Relaxed structures: I-42m Cu2ZnGeS4(001) on P2/c YTaO4(001)

1 cell of Cu2ZnGeS4(001) on 1 of YTaO4(001), with [100] along [100]; the film is strained by +3.2% and −2.9% in the plane and +0.0% along its normal. The learned potential PET-MAD placed the film on the substrate, for up to three pairs of terminations. DFT then relaxed up to 6 Å on each side of the interface, with the rest of the substrate held and the rest of the film rigid, and the same atoms of each slab alone.

The interface (10 Cu, 5 Ge, 28 O, 20 S, 7 Ta, 7 Y and 5 Zn atoms), relaxed in r2SCAN+rVV10:
82
Lattice="5.1082 0 0 0 5.4317 0 0 0 57.6" pbc="T T F"
O 0.202 2.719 6.814
O 3.307 0.319 6.985
Ta 4.409 1.507 7.861
Y 1.83 4.14 7.904
O 0.621 0.375 8.613
O 3.093 2.471 8.953
O 0.446 2.992 9.424
O 3.041 5.033 9.678
Y 1.645 1.291 10.504
Ta 4.214 3.819 10.515
O 0.248 5.043 11.322
O 2.868 3.033 11.729
O 0.135 2.419 11.94
O 2.726 0.444 12.356
Ta 3.907 1.658 13.149
Y 1.353 4.16 13.149
O 5.089 0.444 13.942
O 2.576 2.378 14.424
O 4.938 3.053 14.503
O 2.425 4.988 14.986
Y 1.053 1.271 15.778
Ta 3.607 3.774 15.778
O 4.788 4.988 16.571
O 4.637 2.378 17.133
O 2.275 3.053 17.053
O 2.124 0.444 17.615
Ta 3.306 1.658 18.407
Y 0.752 4.16 18.407
O 4.488 0.444 19.2
O 1.972 2.414 19.623
O 4.351 3.042 19.823
O 1.851 5.032 20.239
Y 0.458 1.289 21.045
Ta 3.01 3.818 21.04
O 4.147 5.045 21.899
O 1.689 2.965 22.15
O 4.151 2.469 22.573
O 1.46 0.392 22.936
Ta 2.793 1.543 23.621
Y 0.279 4.155 23.75
O 3.874 0.319 24.515
O 1.987 2.798 24.702
Cu 2.961 4.385 25.845
S 1.427 0.288 26.64
S 4.418 2.949 26.618
Zn 2.937 1.598 27.901
Ge 0.39 4.317 28.021
S 4.218 0.2 29.327
S 1.657 2.997 29.327
Cu 0.384 1.597 30.597
Cu 2.939 4.314 30.654
S 1.699 0.286 31.923
S 4.178 2.911 31.924
Ge 2.933 1.603 33.268
Zn 0.379 4.32 33.267
S 4.178 0.295 34.615
S 1.691 2.914 34.614
Cu 0.385 1.6 35.923
Cu 2.938 4.314 35.9
S 1.624 0.195 37.212
S 4.253 3.002 37.212
Zn 2.933 1.604 38.555
Ge 0.379 4.319 38.557
S 4.245 0.198 39.902
S 1.623 3.011 39.904
Cu 0.384 1.598 41.189
Cu 2.939 4.316 41.212
S 1.699 0.286 42.5
S 4.178 2.911 42.501
Ge 2.933 1.603 43.845
Zn 0.379 4.32 43.844
S 4.178 0.295 45.192
S 1.691 2.914 45.191
Cu 0.389 1.597 46.527
Cu 2.939 4.313 46.459
S 1.647 0.188 47.783
S 4.235 3.012 47.784
Ge 0.381 4.32 49.138
Zn 2.937 1.603 49.18
S 4.428 0.328 50.515
S 1.444 2.877 50.513
Cu 2.927 4.328 50.811

The strained slab of I-42m Cu2ZnGeS4(001) alone (10 Cu, 5 Ge, 20 S and 5 Zn atoms), relaxed in r2SCAN+rVV10:
40
Lattice="5.1082 0 0 0 5.4317 0 0 0 38.4" pbc="T T F"
Cu 2.953 4.306 6.93
S 1.457 0.318 7.232
S 4.448 2.862 7.232
Zn 2.954 1.59 8.578
Ge 0.4 4.305 8.62
S 4.251 0.181 9.969
S 1.657 2.999 9.969
Cu 0.403 1.587 11.238
Cu 2.958 4.303 11.289
S 1.717 0.274 12.562
S 4.196 2.899 12.563
Ge 2.95 1.591 13.908
Zn 0.397 4.308 13.906
S 4.195 0.283 15.254
S 1.709 2.902 15.253
Cu 2.956 4.302 16.539
Cu 0.403 1.588 16.562
S 1.642 0.183 17.851
S 4.271 2.99 17.851
Zn 2.951 1.592 19.195
Ge 0.396 4.307 19.196
S 4.263 0.186 20.541
S 1.641 2.999 20.543
Cu 0.402 1.586 21.828
Cu 2.957 4.303 21.851
S 1.717 0.274 23.139
S 4.196 2.899 23.14
Ge 2.95 1.591 24.485
Zn 0.397 4.308 24.483
S 4.195 0.283 25.831
S 1.709 2.902 25.83
Cu 2.957 4.301 27.098
Cu 0.407 1.585 27.166
S 1.665 0.176 28.423
S 4.253 3 28.423
Zn 2.955 1.591 29.819
Ge 0.399 4.308 29.777
S 4.446 0.316 31.154
S 1.462 2.865 31.152
Cu 2.945 4.316 31.45
